Relaxed crystal structures

Lu3Au3Bi4 (I-43d), relaxed in r2SCAN:
{"group": "I-43d", "cell": {"a": 10.009}, "sites": [["Lu", "12a", 0.375, 0, 0.25], ["Au", "12b", 0.875, 0, 0.25], ["Bi", "16c", 0.0922, 0.0922, 0.0922]]}

La3Au3As4 (I-43d), relaxed in r2SCAN:
{"group": "I-43d", "cell": {"a": 9.833}, "sites": [["La", "12a", 0.375, 0, 0.25], ["Au", "12b", 0.875, 0, 0.25], ["As", "16c", 0.0825, 0.0825, 0.0825]]}

Ac3Au3As4 (I-43d), relaxed in r2SCAN:
{"group": "I-43d", "cell": {"a": 10.087}, "sites": [["Ac", "12a", 0.375, 0, 0.25], ["Au", "12b", 0.875, 0, 0.25], ["As", "16c", 0.0804, 0.0804, 0.0804]]}

Nd3Au3As4 (I-43d), relaxed in r2SCAN:
{"group": "I-43d", "cell": {"a": 9.7}, "sites": [["Nd", "12a", 0.375, 0, 0.25], ["Au", "12b", 0.875, 0, 0.25], ["As", "16c", 0.0838, 0.0838, 0.0838]]}

Ac3Ag3As4 (I-43d), relaxed in r2SCAN:
{"group": "I-43d", "cell": {"a": 10.075}, "sites": [["Ac", "12a", 0.375, 0, 0.25], ["Ag", "12b", 0.875, 0, 0.25], ["As", "16c", 0.0764, 0.0764, 0.0764]]}

Tm3Au3Sb4 (I-43d), relaxed in r2SCAN:
{"group": "I-43d", "cell": {"a": 9.807}, "sites": [["Tm", "12a", 0.375, 0, 0.25], ["Au", "12b", 0.875, 0, 0.25], ["Sb", "16c", 0.0886, 0.0886, 0.0886]]}
